Relaxed point defects in ThHf2O6 (P-31m)

Each is one defect in a periodic cell, named by the atoms that it adds and removes. Nearby atoms may have rearranged, and its site needn't be the most stable one. Unless it was free, the lattice is the bulk crystal's, which may come from another functional.

One O vacancy (Hf16O47Th8, charge +1, atomic moments summing to 0.4 μB), loosely relaxed in r2SCAN:
71
Lattice="0 0 -9.8992 -5.4429 -9.4273 0 -10.8858 0 0" pbc="T T T"
Th -10.911 -9.423 -9.897
O -6.406 -7.781 -8.557
O -0.96 -1.642 -8.554
O -8.967 -9.426 -8.535
O -11.852 -7.743 -8.507
O -14.545 -6.436 -8.537
O -9.107 -6.371 -8.541
O -11.664 -4.695 -8.538
O -6.224 -4.727 -8.539
O -3.665 -3.053 -8.541
O -9.102 -2.986 -8.538
O -6.409 -1.678 -8.506
Hf -5.436 -6.313 -7.453
Hf -10.877 -3.11 -7.451
Hf -8.162 -7.861 -7.427
Hf -10.836 -6.254 -7.446
Hf -5.394 -3.171 -7.446
Hf -2.719 -1.563 -7.427
Hf -13.551 -7.78 -7.324
Hf -8.108 -1.644 -7.324
O -15.361 -7.814 -6.359
O -9.917 -1.613 -6.353
O -12.811 -9.426 -6.33
O -7.378 -9.426 -6.32
O -9.912 -7.742 -6.322
O -12.611 -6.363 -6.292
O -7.18 -6.395 -6.327
O -10.056 -4.68 -6.344
O -4.618 -4.745 -6.345
O -7.169 -3.061 -6.292
O -12.623 -3.031 -6.328
O -4.468 -1.685 -6.321
Th -10.852 -9.425 -4.933
Th -5.468 -9.426 -4.94
Th -8.169 -4.758 -4.924
Th -2.727 -4.666 -4.924
O -14.417 -9.425 -3.592
O -8.952 -9.425 -3.579
O -11.854 -7.778 -3.576
O -6.418 -7.751 -3.579
O -9.146 -6.396 -3.582
O -3.686 -6.374 -3.586
O -11.69 -4.717 -3.581
O -6.246 -4.706 -3.58
O -9.129 -3.047 -3.587
O -3.704 -3.026 -3.582
O -0.975 -1.671 -3.578
O -6.409 -1.644 -3.574
Hf -13.619 -7.861 -2.484
Hf -8.178 -7.842 -2.476
Hf -10.904 -6.292 -2.465
Hf -5.443 -6.274 -2.48
Hf -10.886 -3.149 -2.481
Hf -5.461 -3.132 -2.462
Hf -8.177 -1.563 -2.484
Hf -2.736 -1.58 -2.475
O -7.373 -9.425 -1.358
O -9.932 -7.766 -1.365
O -4.504 -7.773 -1.373
O -12.656 -6.391 -1.369
O -7.207 -6.378 -1.37
O -10.094 -4.718 -1.37
O -4.648 -4.707 -1.369
O -7.214 -3.034 -1.369
O -1.765 -3.046 -1.37
O -9.946 -1.652 -1.372
O -4.489 -1.659 -1.363
O -12.854 -9.426 -1.34
Th -5.517 -9.425 -0.061
Th -13.6 -4.73 -0.018
Th -8.162 -4.694 -0.018

One Th vacancy (Hf16O48Th7, charge -4), loosely relaxed in r2SCAN:
71
Lattice="0 0 -9.8992 -5.4429 -9.4273 0 -10.8858 0 0" pbc="T T T"
O -6.555 -7.503 -8.569
O -11.995 -1.927 -8.568
O -8.661 -0.003 -8.57
O -11.805 -7.747 -8.518
O -9.161 -6.351 -8.516
O -3.646 -6.316 -8.483
O -11.691 -4.76 -8.518
O -6.248 -4.671 -8.518
O -9.087 -3.116 -8.482
O -3.717 -3.079 -8.518
O -6.36 -1.682 -8.517
O -3.594 -0.002 -8.482
Hf -13.616 -7.893 -7.477
Hf -8.13 -7.847 -7.476
Hf -5.469 -6.312 -7.477
Hf -10.911 -3.12 -7.476
Hf -2.686 -1.583 -7.476
Hf -8.172 -1.539 -7.476
Hf -10.886 -6.287 -7.363
Hf -5.443 -3.145 -7.364
O -4.508 -7.81 -6.374
O -9.949 -1.623 -6.373
O -1.871 -0.001 -6.374
O -9.917 -7.755 -6.29
O -12.642 -6.393 -6.29
O -7.197 -6.39 -6.254
O -10.102 -4.714 -6.288
O -4.657 -4.718 -6.29
O -12.641 -3.042 -6.255
O -7.197 -3.039 -6.29
O -4.472 -1.68 -6.29
O -7.376 -0.002 -6.255
Th -13.606 -4.716 -4.952
Th -8.164 -4.715 -4.952
Th -10.886 -0.003 -4.951
Th -5.442 -0.002 -4.952
O -11.855 -7.754 -3.613
O -14.572 -6.389 -3.647
O -9.13 -6.392 -3.612
O -11.671 -4.714 -3.612
O -6.225 -4.717 -3.614
O -9.13 -3.043 -3.648
O -3.686 -3.038 -3.612
O -6.411 -1.677 -3.612
O -3.509 -0.002 -3.647
O -6.378 -7.808 -3.527
O -11.821 -1.622 -3.526
O -9.014 -0.002 -3.526
Hf -10.885 -6.288 -2.539
Hf -5.441 -3.144 -2.538
Hf -8.157 -7.894 -2.425
Hf -13.64 -7.847 -2.426
Hf -5.416 -6.311 -2.426
Hf -10.858 -3.121 -2.425
Hf -8.198 -1.585 -2.426
Hf -2.713 -1.538 -2.424
O -9.968 -7.75 -1.385
O -12.609 -6.352 -1.383
O -7.24 -6.316 -1.421
O -10.08 -4.762 -1.384
O -4.636 -4.67 -1.383
O -12.683 -3.116 -1.419
O -7.167 -3.082 -1.385
O -4.524 -1.683 -1.383
O -7.291 -0.003 -1.42
O -15.216 -7.503 -1.334
O -9.772 -1.93 -1.332
O -2.223 -0.002 -1.331
Th -13.606 -4.717 0
Th -8.165 -4.717 -0.001
Th -5.442 -0.001 -0.001

One Th vacancy (Hf16O48Th7, charge -3, atomic moments summing to 0.9 μB), loosely relaxed in r2SCAN:
71
Lattice="0 0 -9.8992 -5.4429 -9.4273 0 -10.8858 0 0" pbc="T T T"
O -6.553 -7.511 -8.567
O -11.986 -1.911 -8.56
O -8.67 -0.006 -8.569
O -11.81 -7.746 -8.522
O -9.16 -6.35 -8.517
O -14.536 -6.325 -8.492
O -11.694 -4.751 -8.516
O -6.244 -4.673 -8.523
O -9.089 -3.112 -8.482
O -3.707 -3.076 -8.517
O -6.36 -1.682 -8.516
O -3.588 -0.002 -8.484
Hf -13.61 -7.888 -7.474
Hf -8.14 -7.841 -7.475
Hf -5.467 -6.304 -7.475
Hf -10.902 -3.13 -7.464
Hf -2.697 -1.582 -7.464
Hf -8.162 -1.546 -7.473
Hf -10.888 -6.287 -7.369
Hf -5.44 -3.148 -7.369
O -7.314 -9.426 -6.374
O -15.395 -7.812 -6.378
O -9.946 -1.622 -6.372
O -9.921 -7.756 -6.295
O -12.644 -6.392 -6.295
O -7.195 -6.394 -6.256
O -10.101 -4.716 -6.289
O -4.653 -4.72 -6.294
O -12.635 -3.033 -6.252
O -7.195 -3.042 -6.294
O -4.473 -1.68 -6.291
O -7.381 -0.003 -6.256
Th -13.606 -4.715 -4.952
Th -8.164 -4.716 -4.952
Th -10.886 -0.002 -4.951
Th -5.442 -0.002 -4.952
O -14.578 -6.398 -3.65
O -11.855 -7.753 -3.611
O -9.132 -6.388 -3.608
O -11.675 -4.712 -3.607
O -6.226 -4.716 -3.612
O -9.133 -3.037 -3.645
O -3.684 -3.039 -3.607
O -6.407 -1.675 -3.606
O -3.504 -0.002 -3.646
O -6.381 -7.81 -3.529
O -11.819 -1.619 -3.523
O -9.014 -0.005 -3.528
Hf -10.887 -6.284 -2.533
Hf -5.44 -3.145 -2.533
Hf -8.166 -7.886 -2.428
Hf -13.63 -7.85 -2.438
Hf -5.424 -6.302 -2.438
Hf -10.861 -3.128 -2.426
Hf -8.188 -1.59 -2.427
Hf -2.718 -1.544 -2.427
O -9.968 -7.75 -1.386
O -12.62 -6.356 -1.385
O -7.238 -6.32 -1.42
O -10.084 -4.759 -1.38
O -4.633 -4.681 -1.385
O -12.678 -3.107 -1.409
O -7.167 -3.082 -1.385
O -4.519 -1.686 -1.38
O -7.297 -0.002 -1.418
O -7.659 -9.426 -1.333
O -4.341 -7.519 -1.342
O -9.775 -1.921 -1.334
Th -13.606 -4.717 -0.001
Th -8.165 -4.717 -0.001
Th -5.443 -0.001 -0.001

One Hf vacancy (Hf15O48Th8, charge -4), loosely relaxed in r2SCAN:
71
Lattice="0 0 -9.8992 -5.4429 -9.4273 0 -10.8858 0 0" pbc="T T T"
Th -5.451 -9.412 -9.854
Th -8.148 -4.714 -9.856
Th -2.729 -4.726 -9.855
Th -5.442 0.001 -9.817
O -6.492 -7.962 -8.679
O -14.35 -6.355 -8.678
O -6.37 -4.535 -8.679
O -14.393 -9.422 -8.532
O -9.001 -9.42 -8.512
O -11.834 -7.797 -8.512
O -9.125 -6.39 -8.531
O -11.646 -4.722 -8.533
O -9.136 -3.01 -8.533
O -3.693 -3.04 -8.532
O -0.987 -1.691 -8.531
O -6.379 -1.635 -8.511
Hf -13.784 -7.752 -7.425
Hf -7.985 -7.755 -7.425
Hf -10.884 -6.347 -7.423
Hf -5.444 -3.346 -7.425
Hf -10.885 -3.141 -7.421
Hf -8.111 -1.539 -7.422
Hf -2.776 -1.539 -7.423
O -12.77 -9.419 -6.336
O -7.376 -9.424 -6.315
O -9.935 -7.799 -6.338
O -12.642 -6.391 -6.316
O -10.119 -4.722 -6.315
O -7.194 -3.041 -6.316
O -1.753 -3.016 -6.315
O -9.9 -1.688 -6.314
O -4.507 -1.635 -6.336
O -15.273 -7.957 -6.168
O -7.417 -6.362 -6.168
O -4.522 -4.535 -6.168
Th -10.884 -9.425 -5.031
Th -5.437 -9.404 -4.993
Th -8.149 -4.732 -4.992
Th -2.743 -4.719 -4.993
O -8.957 -9.426 -3.586
O -11.851 -7.757 -3.586
O -6.409 -7.759 -3.559
O -14.568 -6.382 -3.558
O -9.138 -6.39 -3.564
O -11.661 -4.714 -3.58
O -6.237 -4.71 -3.559
O -9.136 -3.027 -3.581
O -3.686 -3.03 -3.566
O -6.404 -1.667 -3.585
O -0.972 -1.683 -3.58
O -8.944 -0.005 -3.567
Hf -13.606 -7.857 -2.474
Hf -8.166 -7.856 -2.472
Hf -10.887 -6.289 -2.475
Hf -5.443 -6.284 -2.47
Hf -10.885 -3.142 -2.477
Hf -5.441 -3.14 -2.473
Hf -8.16 -1.569 -2.476
Hf -2.724 -1.568 -2.475
O -15.364 -7.765 -1.388
O -9.924 -7.76 -1.364
O -12.632 -6.392 -1.382
O -7.206 -6.382 -1.385
O -10.115 -4.714 -1.369
O -4.645 -4.709 -1.386
O -7.198 -3.03 -1.383
O -1.747 -3.024 -1.369
O -9.91 -1.687 -1.37
O -4.478 -1.669 -1.362
O -7.371 0 -1.362
O -1.941 -0.004 -1.382

One Hf vacancy (Hf15O48Th8, charge -3, atomic moments summing to 0.9 μB), loosely relaxed in r2SCAN:
71
Lattice="0 0 -9.8992 -5.4429 -9.4273 0 -10.8858 0 0" pbc="T T T"
Th -8.166 -4.716 -9.875
Th -2.726 -4.722 -9.869
Th -10.879 0 -9.877
Th -10.894 -9.423 -9.828
O -6.493 -7.948 -8.666
O -14.354 -6.356 -8.673
O -6.367 -4.548 -8.687
O -14.401 -9.422 -8.532
O -8.981 -9.415 -8.508
O -11.838 -7.796 -8.508
O -9.124 -6.389 -8.527
O -11.643 -4.72 -8.535
O -9.132 -3.01 -8.534
O -3.69 -3.041 -8.534
O -0.98 -1.688 -8.532
O -6.379 -1.643 -8.512
Hf -13.783 -7.756 -7.419
Hf -7.999 -7.75 -7.406
Hf -10.89 -6.333 -7.428
Hf -5.456 -3.339 -7.449
Hf -10.877 -3.144 -7.422
Hf -2.755 -1.553 -7.423
Hf -8.122 -1.54 -7.419
O -12.769 -9.417 -6.339
O -7.378 -9.425 -6.315
O -9.926 -7.791 -6.336
O -12.646 -6.383 -6.314
O -10.117 -4.724 -6.314
O -7.194 -3.044 -6.321
O -1.749 -3.021 -6.315
O -9.897 -1.692 -6.312
O -4.503 -1.655 -6.341
O -15.277 -7.958 -6.167
O -7.402 -6.36 -6.161
O -4.531 -4.542 -6.184
Th -10.89 -9.424 -5.019
Th -5.439 -9.411 -4.979
Th -13.609 -4.719 -4.972
Th -8.158 -4.71 -4.972
O -8.965 -9.425 -3.589
O -11.848 -7.762 -3.59
O -6.409 -7.761 -3.558
O -14.564 -6.377 -3.56
O -9.137 -6.386 -3.565
O -11.661 -4.716 -3.58
O -6.239 -4.707 -3.56
O -9.138 -3.023 -3.578
O -3.686 -3.031 -3.569
O -6.401 -1.664 -3.587
O -0.978 -1.686 -3.579
O -8.943 -0.004 -3.567
Hf -13.607 -7.856 -2.475
Hf -8.166 -7.855 -2.473
Hf -10.887 -6.294 -2.474
Hf -5.445 -6.283 -2.471
Hf -10.888 -3.141 -2.476
Hf -5.442 -3.14 -2.472
Hf -8.155 -1.566 -2.476
Hf -2.728 -1.566 -2.474
O -12.809 -9.426 -1.36
O -15.366 -7.768 -1.387
O -9.925 -7.764 -1.36
O -12.633 -6.393 -1.382
O -7.207 -6.382 -1.384
O -10.121 -4.715 -1.371
O -4.642 -4.708 -1.388
O -7.2 -3.032 -1.383
O -1.749 -3.022 -1.369
O -9.909 -1.686 -1.37
O -4.482 -1.662 -1.358
O -1.937 -0.004 -1.378

One interstitial O atom (Hf16O49Th8, charge -1, atomic moments summing to 0.9 μB), loosely relaxed in r2SCAN:
73
Lattice="0 0 -9.8992 -5.4429 -9.4273 0 -10.8858 0 0" pbc="T T T"
Th -16.278 -9.426 -9.867
Th -10.917 -9.424 -9.898
O -8.275 -0.002 -9.067
O -11.801 -7.723 -8.555
O -3.701 -6.407 -8.574
O -9.146 -3.014 -8.576
O -6.358 -1.699 -8.554
O -8.944 -9.425 -8.546
O -6.395 -7.716 -8.544
O -9.099 -6.364 -8.543
O -11.674 -4.728 -8.529
O -6.231 -4.694 -8.531
O -3.657 -3.056 -8.544
O -11.836 -1.705 -8.543
O -15.172 -9.419 -7.72
Hf -13.637 -7.898 -7.502
Hf -8.196 -1.525 -7.502
Hf -8.143 -7.849 -7.45
Hf -10.882 -6.304 -7.429
Hf -5.426 -6.262 -7.392
Hf -10.868 -3.16 -7.391
Hf -5.439 -3.118 -7.43
Hf -2.698 -1.572 -7.45
O -12.78 -9.426 -6.362
O -7.317 -9.424 -6.353
O -12.645 -6.408 -6.366
O -7.203 -3.016 -6.367
O -9.904 -7.784 -6.335
O -7.201 -6.366 -6.324
O -10.073 -4.754 -6.32
O -4.631 -4.669 -6.321
O -12.645 -3.058 -6.325
O -4.459 -1.64 -6.334
O -4.404 -7.519 -6.16
O -9.847 -1.901 -6.161
Th -16.223 -9.425 -5.075
Th -10.882 -9.424 -4.97
Th -13.591 -4.756 -4.983
Th -8.15 -4.667 -4.983
O -14.362 -9.423 -3.632
O -8.944 -9.425 -3.597
O -6.359 -7.788 -3.598
O -11.825 -7.708 -3.639
O -14.533 -6.353 -3.564
O -9.084 -6.363 -3.592
O -11.657 -4.698 -3.596
O -6.212 -4.724 -3.596
O -9.091 -3.066 -3.566
O -3.642 -3.058 -3.592
O -6.381 -1.713 -3.638
O -11.801 -1.632 -3.598
Hf -8.13 -7.863 -2.498
Hf -13.571 -7.846 -2.512
Hf -10.844 -6.272 -2.493
Hf -5.424 -6.302 -2.494
Hf -10.866 -3.12 -2.495
Hf -5.401 -3.15 -2.493
Hf -8.13 -1.575 -2.513
Hf -2.686 -1.558 -2.499
O -12.681 -9.425 -1.52
O -7.331 -9.424 -1.373
O -15.324 -7.778 -1.389
O -9.901 -7.763 -1.397
O -12.61 -6.388 -1.381
O -7.177 -6.38 -1.386
O -10.067 -4.7 -1.376
O -4.624 -4.722 -1.375
O -12.621 -3.043 -1.387
O -7.168 -3.035 -1.383
O -4.457 -1.661 -1.397
O -9.88 -1.645 -1.39
Th -13.577 -4.713 -0.011
Th -8.137 -4.709 -0.012

One interstitial Th atom (Hf16O48Th9, charge +4), loosely relaxed in r2SCAN:
73
Lattice="0 0 -9.8992 -5.4429 -9.4273 0 -10.8858 0 0" pbc="T T T"
O -9.139 -6.415 -8.555
O -6.208 -4.711 -8.555
O -9.144 -3.025 -8.553
O -3.792 -2.839 -8.569
O -1.09 -1.875 -8.569
O -3.272 -0.016 -8.574
O -6.317 -7.799 -8.525
O -11.756 -4.773 -8.524
O -6.413 -1.573 -8.523
O -14.467 -9.319 -8.38
O -11.919 -7.87 -8.383
O -14.441 -6.383 -8.381
Hf -8.118 -7.809 -7.414
Hf -10.864 -6.318 -7.429
Hf -5.427 -6.252 -7.428
Hf -10.862 -3.21 -7.41
Hf -5.509 -3.131 -7.414
Hf -8.201 -1.577 -7.428
Hf -2.72 -1.574 -7.28
Hf -13.606 -7.857 -6.869
O -9.894 -7.816 -6.371
O -4.623 -4.665 -6.363
O -9.978 -1.674 -6.363
O -7.402 -9.414 -6.281
O -7.173 -6.351 -6.342
O -10.074 -4.76 -6.339
O -12.611 -3.028 -6.279
O -7.244 -3.039 -6.34
O -4.476 -1.709 -6.281
O -4.54 -7.697 -6.154
O -12.558 -6.363 -6.152
O -7.395 -0.086 -6.153
Th -8.163 -4.713 -4.951
Th -2.722 -4.609 -4.951
Th -5.352 -0.056 -4.95
Th -0.089 -0.055 -4.95
O -11.787 -7.697 -3.749
O -3.768 -6.363 -3.75
O -8.931 -0.085 -3.75
O -8.925 -9.411 -3.625
O -9.155 -6.346 -3.563
O -6.249 -4.755 -3.563
O -9.083 -3.038 -3.562
O -3.716 -3.023 -3.623
O -11.85 -1.705 -3.622
O -6.437 -7.806 -3.541
O -11.709 -4.663 -3.536
O -6.348 -1.671 -3.535
Hf -13.605 -7.857 -3.031
Hf -2.72 -1.57 -2.624
Hf -8.21 -7.805 -2.493
Hf -10.901 -6.252 -2.476
Hf -5.464 -6.316 -2.476
Hf -5.463 -3.208 -2.488
Hf -10.818 -3.128 -2.491
Hf -8.127 -1.576 -2.473
O -12.745 -9.318 -1.519
O -15.302 -7.873 -1.526
O -12.771 -6.386 -1.522
O -10.009 -7.797 -1.38
O -7.189 -6.412 -1.351
O -4.568 -4.771 -1.379
O -9.911 -1.575 -1.377
O -10.124 -4.71 -1.348
O -7.182 -3.024 -1.349
O -1.647 -2.83 -1.331
O -4.349 -1.87 -1.332
O -2.167 -0.01 -1.335
Th -13.615 -7.859 -0.006
Th -8.166 -4.717 -0.004
Th -2.715 -4.243 -0.003
Th -5.033 -0.233 -0.006
Th -0.415 -0.242 -0.005

One interstitial Th atom (Hf16O48Th9, charge +5, atomic moments summing to 0.9 μB), loosely relaxed in r2SCAN:
73
Lattice="0 0 -9.8992 -5.4429 -9.4273 0 -10.8858 0 0" pbc="T T T"
Th -13.612 -7.858 -9.893
O -9.145 -6.413 -8.554
O -6.205 -4.717 -8.555
O -9.141 -3.019 -8.555
O -3.795 -2.833 -8.568
O -1.096 -1.883 -8.573
O -3.263 -0.017 -8.577
O -6.32 -7.8 -8.531
O -11.759 -4.772 -8.526
O -6.411 -1.574 -8.527
O -14.455 -9.3 -8.377
O -11.937 -7.868 -8.382
O -14.435 -6.403 -8.381
Hf -8.124 -7.812 -7.419
Hf -10.867 -6.304 -7.424
Hf -5.436 -6.263 -7.425
Hf -10.863 -3.209 -7.421
Hf -5.504 -3.132 -7.416
Hf -8.185 -1.584 -7.428
Hf -2.718 -1.574 -7.272
Hf -13.604 -7.857 -6.846
O -9.906 -7.817 -6.382
O -4.616 -4.676 -6.375
O -9.976 -1.656 -6.383
O -7.41 -9.408 -6.279
O -7.175 -6.355 -6.34
O -10.075 -4.754 -6.336
O -12.599 -3.02 -6.275
O -7.24 -3.041 -6.337
O -4.474 -1.72 -6.277
O -7.388 -0.09 -6.15
O -4.545 -7.702 -6.149
O -12.557 -6.358 -6.144
Th -8.161 -4.715 -4.953
Th -2.725 -4.599 -4.957
Th -5.343 -0.061 -4.954
Th -0.102 -0.057 -4.95
O -11.779 -7.7 -3.754
O -3.767 -6.355 -3.756
O -8.938 -0.088 -3.76
O -8.915 -9.407 -3.628
O -9.152 -6.348 -3.565
O -6.248 -4.752 -3.565
O -9.089 -3.04 -3.568
O -3.724 -3.021 -3.625
O -11.849 -1.719 -3.627
O -6.424 -7.807 -3.528
O -11.725 -4.674 -3.516
O -6.352 -1.657 -3.523
Hf -13.604 -7.859 -3.064
Hf -2.72 -1.572 -2.632
Hf -8.207 -7.809 -2.49
Hf -10.888 -6.261 -2.476
Hf -5.458 -6.303 -2.479
Hf -5.464 -3.201 -2.485
Hf -10.82 -3.13 -2.481
Hf -8.141 -1.579 -2.481
O -12.765 -9.298 -1.52
O -15.277 -7.868 -1.524
O -12.782 -6.409 -1.522
O -10.008 -7.801 -1.376
O -7.182 -6.411 -1.351
O -4.568 -4.769 -1.375
O -7.187 -3.019 -1.35
O -9.914 -1.571 -1.376
O -10.125 -4.716 -1.347
O -1.643 -2.821 -1.327
O -4.343 -1.877 -1.328
O -2.172 -0.011 -1.335
Th -8.169 -4.715 -0.001
Th -2.716 -4.225 0.001
Th -0.432 -0.252 -0.001
Th -5.018 -0.242 0

One interstitial Th atom (Hf16O48Th9, charge +3, atomic moments summing to 0.7 μB), loosely relaxed in r2SCAN:
73
Lattice="0 0 -9.8992 -5.4429 -9.4273 0 -10.8858 0 0" pbc="T T T"
O -3.785 -2.857 -8.564
O -1.075 -1.857 -8.564
O -3.294 -0.011 -8.57
O -6.323 -7.78 -8.53
O -9.123 -6.407 -8.546
O -11.735 -4.777 -8.527
O -6.223 -4.702 -8.545
O -9.147 -3.04 -8.544
O -6.429 -1.589 -8.526
O -14.502 -9.359 -8.399
O -11.862 -7.883 -8.401
O -14.458 -6.329 -8.4
Hf -8.113 -7.815 -7.413
Hf -10.859 -6.326 -7.427
Hf -5.422 -6.245 -7.427
Hf -10.869 -3.21 -7.408
Hf -5.506 -3.125 -7.413
Hf -8.211 -1.576 -7.426
Hf -2.72 -1.574 -7.299
Hf -13.606 -7.857 -6.926
O -9.882 -7.807 -6.353
O -7.387 -9.418 -6.288
O -7.173 -6.353 -6.337
O -10.074 -4.759 -6.335
O -4.635 -4.66 -6.347
O -12.624 -3.039 -6.287
O -7.243 -3.038 -6.336
O -9.978 -1.687 -6.346
O -4.479 -1.694 -6.288
O -4.544 -7.7 -6.176
O -12.558 -6.358 -6.175
O -7.389 -0.088 -6.174
Th -8.162 -4.714 -4.953
Th -2.722 -4.629 -4.953
Th -5.367 -0.047 -4.952
Th -0.074 -0.044 -4.952
O -11.783 -7.7 -3.728
O -3.767 -6.358 -3.728
O -8.938 -0.088 -3.728
O -8.94 -9.416 -3.617
O -6.448 -7.799 -3.556
O -9.155 -6.347 -3.568
O -6.249 -4.755 -3.567
O -11.697 -4.657 -3.555
O -9.083 -3.039 -3.567
O -3.704 -3.035 -3.616
O -11.847 -1.689 -3.615
O -6.348 -1.684 -3.552
Hf -13.606 -7.858 -2.976
Hf -2.722 -1.571 -2.605
Hf -8.214 -7.812 -2.494
Hf -5.467 -6.326 -2.477
Hf -10.907 -6.244 -2.478
Hf -5.455 -3.208 -2.489
Hf -10.822 -3.123 -2.493
Hf -8.117 -1.575 -2.475
O -12.71 -9.358 -1.502
O -15.356 -7.885 -1.505
O -12.755 -6.333 -1.503
O -10.003 -7.779 -1.376
O -7.205 -6.403 -1.361
O -4.588 -4.777 -1.375
O -10.11 -4.701 -1.358
O -7.181 -3.042 -1.359
O -9.897 -1.59 -1.375
O -1.654 -2.852 -1.338
O -4.363 -1.853 -1.336
O -2.145 -0.007 -1.339
Th -13.613 -7.858 -0.002
Th -8.166 -4.716 -0.001
Th -2.717 -4.295 -0.001
Th -5.08 -0.208 -0.002
Th -0.367 -0.214 -0.002

One interstitial Hf atom (Hf17O48Th8, charge +3, atomic moments summing to 0.8 μB), loosely relaxed in r2SCAN:
73
Lattice="0 0 -9.8992 -5.4429 -9.4273 0 -10.8858 0 0" pbc="T T T"
O -14.39 -9.322 -8.597
O -11.948 -7.804 -8.595
O -14.482 -6.446 -8.596
O -9.133 -6.405 -8.557
O -6.219 -4.711 -8.556
O -9.141 -3.03 -8.557
O -6.374 -7.79 -8.535
O -11.72 -4.728 -8.533
O -3.745 -2.918 -8.544
O -1.043 -1.787 -8.543
O -6.395 -1.627 -8.533
O -3.372 -0.015 -8.546
Hf -10.879 -6.299 -7.475
Hf -5.435 -6.276 -7.476
Hf -8.179 -1.571 -7.475
Hf -8.145 -7.829 -7.413
Hf -10.868 -3.174 -7.412
Hf -5.477 -3.144 -7.414
Hf -2.72 -1.573 -7.317
Hf -13.606 -7.857 -7.09
O -9.952 -7.808 -6.395
O -7.169 -6.356 -6.351
O -10.08 -4.758 -6.351
O -4.596 -4.719 -6.392
O -7.242 -3.034 -6.351
O -9.946 -1.624 -6.391
O -7.395 -9.409 -6.281
O -4.518 -7.73 -6.254
O -12.596 -6.366 -6.253
O -12.613 -3.036 -6.282
O -4.484 -1.704 -6.282
O -7.378 -0.051 -6.252
Th -8.163 -4.715 -4.952
Th -2.721 -4.649 -4.952
Th -5.384 -0.035 -4.952
Th -0.057 -0.034 -4.952
O -11.81 -7.728 -3.652
O -3.73 -6.366 -3.65
O -8.95 -0.052 -3.651
O -8.933 -9.408 -3.622
O -9.158 -6.352 -3.552
O -6.244 -4.756 -3.552
O -9.085 -3.035 -3.552
O -3.715 -3.033 -3.622
O -11.843 -1.701 -3.621
O -6.377 -7.804 -3.511
O -11.733 -4.717 -3.511
O -6.38 -1.622 -3.509
Hf -13.606 -7.858 -2.815
Hf -2.721 -1.571 -2.587
Hf -8.182 -7.827 -2.491
Hf -5.458 -3.174 -2.489
Hf -10.85 -3.143 -2.491
Hf -10.893 -6.276 -2.429
Hf -5.447 -6.299 -2.428
Hf -8.15 -1.572 -2.428
O -9.954 -7.791 -1.371
O -4.605 -4.728 -1.369
O -1.697 -2.917 -1.36
O -4.396 -1.787 -1.358
O -9.931 -1.628 -1.369
O -2.069 -0.013 -1.359
O -12.823 -9.322 -1.308
O -15.266 -7.806 -1.308
O -12.73 -6.448 -1.308
O -7.194 -6.403 -1.348
O -10.114 -4.711 -1.345
O -7.187 -3.033 -1.347
Hf -13.607 -7.858 -0.002
Th -8.167 -4.716 -0.002
Th -2.718 -4.397 -0.002
Th -5.167 -0.158 -0.002
Th -0.276 -0.162 -0.002

O in place of one Th atom (Hf16O49Th7, charge +2, atomic moments summing to 1.7 μB), loosely relaxed in r2SCAN:
72
Lattice="0 0 -9.8992 -5.4429 -9.4273 0 -10.8858 0 0" pbc="T T T"
O -16.13 -9.095 -8.934
O -11.977 -1.898 -8.708
O -9.082 -6.457 -8.593
O -11.7 -4.748 -8.57
O -9.148 -3.068 -8.576
O -3.703 -3.082 -8.571
O -6.49 -1.666 -8.593
O -3.523 -0.031 -8.576
O -14.842 -9.164 -8.507
O -5.948 -8.016 -8.512
O -11.912 -7.78 -8.52
O -6.221 -4.781 -8.521
O -14.52 -6.3 -8.368
Hf -10.855 -6.29 -7.533
Hf -5.46 -3.12 -7.535
Hf -8.228 -7.924 -7.428
Hf -10.895 -3.21 -7.436
Hf -8.187 -1.661 -7.427
Hf -2.772 -1.617 -7.439
Hf -13.563 -7.747 -7.272
Hf -5.367 -6.195 -7.274
O -9.888 -7.805 -6.384
O -7.185 -6.482 -6.396
O -10.053 -4.756 -6.386
O -7.254 -3.041 -6.383
O -4.531 -1.66 -6.388
O -9.999 -1.637 -6.434
O -1.856 -0.054 -6.438
O -7.458 -0.038 -6.394
O -12.539 -6.386 -6.271
O -4.702 -4.628 -6.272
O -12.641 -3.042 -6.307
O -15.322 -7.688 -6.182
Th -13.601 -4.706 -4.926
Th -8.169 -4.712 -4.941
Th -10.888 -0.007 -4.931
Th -5.435 -0.008 -4.94
O -9.094 -6.414 -3.668
O -9.168 -3.014 -3.661
O -6.447 -1.658 -3.669
O -3.462 -0.021 -3.664
O -11.831 -7.785 -3.623
O -14.538 -6.33 -3.609
O -11.633 -4.735 -3.645
O -6.265 -4.714 -3.622
O -3.725 -3.015 -3.644
O -14.498 -9.4 -3.496
O -6.328 -7.831 -3.492
O -11.791 -1.574 -3.41
Hf -10.858 -6.328 -2.556
Hf -5.491 -3.142 -2.554
Hf -8.141 -7.839 -2.542
Hf -10.915 -3.213 -2.479
Hf -2.763 -1.633 -2.479
Hf -8.157 -1.545 -2.542
Hf -13.62 -7.818 -2.412
Hf -5.398 -6.279 -2.411
O -12.72 -3.181 -1.459
O -9.882 -7.789 -1.427
O -12.512 -6.393 -1.378
O -7.22 -6.364 -1.4
O -10.033 -4.736 -1.427
O -4.719 -4.607 -1.377
O -7.244 -3.028 -1.425
O -4.524 -1.63 -1.429
O -7.34 -0.011 -1.4
O -9.837 -1.84 -1.27
O -2.122 -0.012 -1.265
O -15.115 -7.332 -1.235
Th -10.889 -9.407 -0.058
Th -13.684 -4.853 -0.079
Th -8.142 -4.71 -0.056
